Relaxed point defects in Ba3IrO6 (C2/m)

Each is one defect in a periodic cell, named by the atoms that it adds and removes. Nearby atoms may have rearranged, and its site needn't be the most stable one. Unless it was free, the lattice is the bulk crystal's, which may come from another functional.

One O vacancy (Ba24Ir8O47, net moment 0.9 μB), relaxed in r2SCAN:
79
Lattice="10.4914 -6.0755 -0.0166 -6.9537 0 10.5651 13.9075 -12.1509 -21.1302" pbc="T T T"
O 21.222 -16.447 -18.657
Ba 19.046 -15.115 -17.738
O 16.46 -13.614 -17.651
Ba 14.047 -12.414 -17.114
Ba 20.987 -17.723 -16.017
Ba 16.295 -15.154 -15.621
O 19.021 -15.785 -15.087
O 14.888 -13.304 -14.531
O 12.493 -12.118 -14.511
O 17.776 -13.92 -13.465
Ir 13.942 -12.163 -13.244
Ir 8.706 -9.121 -13.197
O 10.134 -10.394 -12.956
O 17.842 -16.506 -12.729
Ba 15.628 -15.02 -12.387
O 13.126 -13.756 -12.45
O 15.407 -12.214 -12.015
O 13 -11.021 -11.982
Ba 10.602 -12.645 -11.804
O 8.874 -8.536 -11.325
Ba 11.641 -9.196 -10.834
Ba 17.262 -18.032 -10.734
Ba 17.37 -12.664 -10.471
O 15.353 -14.575 -9.768
O 8.955 -11.932 -9.183
O 11.37 -13.372 -9.115
Ba 13.828 -11.924 -9.026
O 11.362 -10.627 -8.71
Ba 8.955 -9.09 -8.705
Ir 15.68 -15.164 -7.952
Ir 10.417 -12.11 -7.893
O 6.746 -7.975 -7.898
O 14.382 -13.779 -7.188
O 9.438 -10.843 -6.685
O 14.891 -10.443 -6.727
O 9.565 -7.249 -6.691
Ba 7.151 -5.623 -6.705
O 11.822 -12.223 -6.572
Ba 12.306 -9.106 -6.605
O 5.732 -9.911 -6.266
Ba 8.267 -8.742 -5.158
Ba 3.686 -6.261 -5.073
O 6.301 -6.905 -4.317
Ba 10.342 -11.656 -4.044
O 10.759 -8.996 -3.918
O 2.54 -4.372 -3.745
Ba 5.3 -9.307 -3.562
O 7.793 -10.568 -3.478
O 3.109 -7.818 -3.089
O 8.557 -7.216 -2.818
Ir 7 -6.096 -2.654
Ir 1.733 -3.023 -2.617
O 5.439 -4.967 -2.468
O 11.295 -10.514 -1.617
O 6.148 -7.493 -1.563
O 11.42 -7.728 -1.493
Ba 3.219 -5.86 -1.288
O 3.208 -3.131 -1.341
Ba 8.781 -9.335 -1.158
O 7.7 -5.286 -0.99
Ba 5.762 -3.435 -0.171
Ba 1.665 -3.016 1.347
Ba 6.778 -6.581 1.358
O 1.983 -6.019 1.443
O 4.411 -4.862 1.362
O 7.185 -9.213 1.478
O -0.955 -1.668 1.454
O -0.9 -4.475 1.57
O 4.254 -7.592 1.678
Ir 3.507 -6.051 2.616
Ir -1.745 -3.03 2.651
O 2.743 -4.525 3.531
O 7.896 -7.671 3.716
O 5.028 -6.107 3.785
O -0.187 -2.953 3.809
Ba -1.811 -2.847 6.429
Ba 3.8 -6.284 6.594
O 0.904 -4.714 6.81
O -4.291 -1.606 6.922

One interstitial H atom (Ba12HIr4O24, net moment 0.4 μB), relaxed in r2SCAN with the lattice free:
41
Lattice="-6.8378 -6.2366 -4.7864 3.2039 12.4983 9.8935 6.8118 18.7668 4.7671" pbc="T T T"
O -4.185 -1.358 -1.221
O -4.167 1.461 -1.221
O -2.305 4.17 0.979
O 1.844 6.289 1.319
O -1.275 1.721 1.406
O -0.995 10.804 1.448
O -0.969 8.031 1.455
Ba 1.576 9.247 1.505
H -0.524 4.588 1.752
O 1.689 13.557 2.375
O -0.243 4.111 2.547
Ir -1.801 9.429 2.57
O 2.495 11.167 3.337
O -2.895 4.406 3.578
Ba 0.121 6.691 3.672
O -2.568 8.042 3.709
O -0.205 9.438 3.681
Ba 4.949 15.966 3.779
O 3.989 13.452 3.856
Ba -0.106 12.315 3.951
Ba 1.045 15.905 4.838
Ba 2.058 9.453 5.237
Ba 3.53 18.582 5.864
Ba -1.587 9.595 6.143
O 3.462 15.659 6.239
Ba 3.217 12.785 6.341
O 0.637 11.167 6.369
O 0.645 13.966 6.378
O 1.401 17.796 7.327
Ir 4.769 21.8 7.336
O 3.14 20.807 7.37
Ir -0.194 12.561 7.499
O 4.273 17.039 8.524
O 1.391 12.555 8.605
Ba 1.684 15.414 8.586
O 5.422 20.919 8.9
Ba 2.874 18.999 9.37
Ba 3.607 25.046 10.157
O 6.038 24.012 10.555
O 7.234 26.414 10.993
Ir 6.565 25.03 12.176

One Ir vacancy (Ba24Ir7O48, net moment 1 μB), relaxed in r2SCAN:
79
Lattice="10.4914 -6.0755 -0.0166 -6.9537 0 10.5651 13.9075 -12.1509 -21.1302" pbc="T T T"
O 15.662 -13.043 -18.567
Ba 13.663 -11.507 -17.629
Ba 18.92 -15.441 -16.964
O 11.166 -9.796 -16.846
Ba 15.311 -14.721 -16.387
O 13.421 -11.343 -14.968
O 17.66 -15.267 -14.46
O 9.619 -10.446 -14.351
O 15.023 -13.486 -14.097
O 12.382 -13.327 -13.306
Ir 19.163 -15.217 -13.211
Ir 13.922 -12.171 -13.208
O 18.352 -16.708 -12.294
O 12.817 -10.852 -12.32
Ba 15.788 -15.424 -12.22
Ba 10.316 -12.021 -12.233
O 18.207 -13.942 -12.061
O 10.191 -9.103 -12.005
O 14.416 -12.985 -11.472
Ba 12.464 -14.869 -10.843
Ba 7.244 -12.117 -10.332
Ba 12.383 -9.672 -10.015
O 14.689 -15.719 -9.678
O 10.123 -11.349 -9.634
O 15.904 -16.528 -9.523
Ba 8.611 -8.665 -9.026
Ba 14.347 -12.795 -8.824
O 11.354 -13.698 -8.732
O 6.314 -7.286 -8.623
Ir 10.469 -12.157 -7.905
O 12.201 -11.258 -7.782
O 9.608 -10.636 -7.063
O 7.13 -8.886 -6.885
O 9.712 -7.258 -6.8
O 4.786 -4.53 -6.703
Ba 7.218 -6.162 -6.509
O 14.603 -14.545 -6.388
Ba 11.831 -8.856 -6.407
O 10.778 -12.982 -6.158
Ba 13.588 -12.139 -5.518
Ba 8.535 -9.566 -4.936
O 12.808 -10.339 -4.039
O 7.637 -7.554 -3.769
O 5.255 -6.191 -3.677
Ba 10.56 -12.38 -3.567
O 10.572 -8.821 -3.598
O 2.509 -7.665 -3.598
Ba 5.087 -8.964 -3.536
Ir 6.946 -6.109 -2.708
O 8.508 -11.002 -2.558
Ir 1.746 -3.011 -2.646
O 8.651 -6.06 -1.742
O 3.408 -3.216 -1.691
O 6.214 -4.688 -1.643
O 1.062 -4.455 -1.585
O 6.262 -7.415 -1.383
Ba 8.802 -8.727 -1.316
O 1.153 -1.739 -1.291
Ba 3.545 -6.236 -1.249
Ba 10.149 -11.821 0.066
Ba 6.845 -6.114 1.04
O 8.13 -10.211 1.07
Ba 2.178 -3.198 1.104
O 2.108 -5.989 1.302
O 9.164 -7.675 1.377
O 4.488 -4.734 1.363
O 4.302 -7.511 1.533
O 0.015 -3.795 2.45
Ir 8.739 -9.132 2.619
Ir 3.607 -6.005 2.552
O 6.991 -8.351 2.801
O 2.797 -4.536 3.57
O 5.159 -5.985 3.749
O -1.178 -1.945 4.193
Ba -3.105 -0.225 5.267
O 0.695 -4.788 6.598
Ba -1.859 -3.462 6.595
Ba 3.457 -6.001 6.665
O 5.992 -7.645 6.78

One interstitial He atom (Ba18HeIr6O36), relaxed in r2SCAN with the lattice free:
61
Lattice="-3.8184 6.2076 5.1383 0.4681 -6.2318 -15.0124 -3.1195 -18.4096 -9.9849" pbc="T T T"
Ir -4.37 -21.668 -22.475
O -2.788 -21.657 -21.342
Ba -2.884 -18.745 -21.147
O -2.244 -17.204 -18.541
O -4.537 -18.718 -18.423
Ba -4.797 -15.822 -18.434
O -1.919 -13.617 -18.337
Ir -2.922 -18.62 -17.391
O -4.561 -13.385 -17.394
Ir -2.944 -12.321 -17.357
O -3.749 -17.261 -16.268
O -3.592 -20.008 -16.229
O -3.796 -10.991 -16.207
O -2.427 -13.291 -15.729
Ba -4.265 -15.249 -14.739
O -0.754 -10.494 -13.678
Ba -3.372 -12.018 -13.555
O -3.171 -9.236 -13.619
O -0.912 -7.748 -13.56
O -5.923 -13.709 -13.455
He -3.783 -17.024 -12.52
Ir -1.563 -9.188 -12.493
O -2.906 -14.424 -12.306
O -1.91 -4.748 -11.524
O -2.316 -10.633 -11.425
Ba -4.887 -9.42 -11.32
O -2.485 -7.932 -11.35
O -2.095 -1.981 -11.308
O -5.102 -12.334 -11.202
Ba -5.178 -15.361 -11.04
Ba -3.764 -6.028 -10.213
Ba -2.466 -12.655 -9.889
Ba -1.606 -8.938 -8.952
Ba -6.421 -12.574 -8.887
O -5.674 -10.065 -8.854
Ba -1.236 -3.168 -8.862
O -1.415 -6.053 -8.822
O -3.956 -16.641 -8.691
O -4.157 -13.91 -8.503
O -4.176 -7.77 -8.346
O -3.33 -10.146 -7.416
Ir -5.012 -9.155 -7.29
Ba -3.301 -5.885 -6.622
O -0.812 -4.742 -6.515
O -3.822 -2.908 -6.258
O -5.571 -10.564 -6.1
Ba -3.487 -0.002 -6.057
O -4.463 -8.141 -5.682
Ba -2.102 -9.162 -5.219
Ba -1.863 -3.346 -4.608
O -3.963 -5.158 -3.974
O -2.872 -1.283 -3.496
O -2.866 1.496 -3.483
Ir -3.734 0.118 -2.463
O -1.791 -4.953 -2.342
O -4.653 -1.27 -1.444
O -2.342 0.07 -1.149
Ba -2.365 -2.82 -0.943
Ba -0.013 -0.148 -0.187
Ba -3.608 0.002 1.308
O -3.257 2.978 1.355
